Relaxed structures from a DFT study of gaseous GaH3(OMe2); name: (dimethyl ether)trihydridogallium

They can include metastable forms and fragments. An ion may have rearranged or come apart. Learned potentials proposed many of the starting structures.

The neutral form of GaH3(OMe2) (2 C, 1 Ga, 9 H and 1 O atoms, singlet), relaxed in ωB97X-D3(BJ):
13
pbc="F F F"
Ga 1.314 -0.282 -1.325
H 2.331 -1.262 -0.626
H 0.479 -0.774 -2.568
H 1.555 1.275 -1.163
C -1.421 0.306 -0.24
O -0.243 -0.414 0.127
C 0.196 -0.122 1.455
H -2.241 0.052 0.451
H -1.682 0 -1.26
H -1.23 1.393 -0.215
H -0.598 -0.383 2.173
H 1.087 -0.735 1.642
H 0.453 0.946 1.549

The cation of GaH3(OMe2) (2 C, 1 Ga, 9 H and 1 O atoms, charge +1, doublet), relaxed in ωB97X-D3(BJ):
13
pbc="F F F"
Ga 1.348 -0.474 -1.136
H 2.556 -1.034 -0.385
H 0.466 -0.925 -2.464
H 1.13 0.659 -2.333
C -1.323 0.549 -0.223
O -0.027 0.001 0.147
C 0.149 -0.172 1.582
H -2.109 -0.138 0.12
H -1.347 0.64 -1.316
H -1.434 1.538 0.244
H -0.617 -0.868 1.95
H 1.152 -0.585 1.744
H 0.055 0.809 2.069

The anion of GaH3(OMe2) (2 C, 1 Ga, 9 H and 1 O atoms, charge -1, doublet), relaxed in ωB97X-D3(BJ):
13
pbc="F F F"
Ga 0.3 -1.446 -2.275
H 0.316 -2.057 -0.778
H 1.148 -2.331 -3.325
H 0.731 0.116 -2.282
C -1.408 0.663 0.663
O -0.441 1.27 1.503
C 0.835 0.685 1.323
H -1.126 0.737 -0.403
H -2.363 1.185 0.832
H -1.529 -0.411 0.898
H 1.159 0.732 0.268
H 1.544 1.239 1.959
H 0.834 -0.382 1.618

The neutral form of GaH2(OMe2) (2 C, 1 Ga, 8 H and 1 O atoms, doublet), relaxed in ωB97X-D3(BJ):
12
pbc="F F F"
Ga -1.394 1.526 0.444
H -1.045 1.691 1.988
H -2.708 0.757 -0.017
C 1.254 -0.03 0.616
O -0.085 -0.17 0.147
C -0.17 -0.825 -1.116
H 1.841 0.576 -0.081
H 1.709 -1.019 0.723
H 1.202 0.463 1.584
H -1.226 -0.891 -1.37
H 0.362 -0.25 -1.881
H 0.261 -1.828 -1.038

The cation of GaH2(OMe2) (2 C, 1 Ga, 8 H and 1 O atoms, charge +1, singlet), relaxed in ωB97X-D3(BJ):
12
pbc="F F F"
Ga -1.533 1.038 0.789
H -0.962 1.729 2.03
H -2.725 0.769 -0.132
C 1.286 0.032 0.597
O -0.056 0.037 0.029
C -0.175 -0.784 -1.169
H 1.978 0.425 -0.147
H 1.542 -0.992 0.868
H 1.27 0.668 1.478
H -1.205 -0.713 -1.512
H 0.508 -0.396 -1.923
H 0.073 -1.813 -0.909

The anion of GaH2(OMe2) (2 C, 1 Ga, 8 H and 1 O atoms, charge -1, singlet), relaxed in ωB97X-D3(BJ):
12
pbc="F F F"
Ga -0.322 -1.083 -2.556
H 0.868 0.139 -2.458
H 0.442 -2.058 -1.383
C -1.207 0.452 0.332
O -0.329 0.797 1.39
C 0.965 0.268 1.167
H -0.855 0.862 -0.623
H -2.185 0.874 0.568
H -1.295 -0.637 0.227
H 1.369 0.599 0.203
H 1.602 0.617 1.983
H 0.947 -0.829 1.151
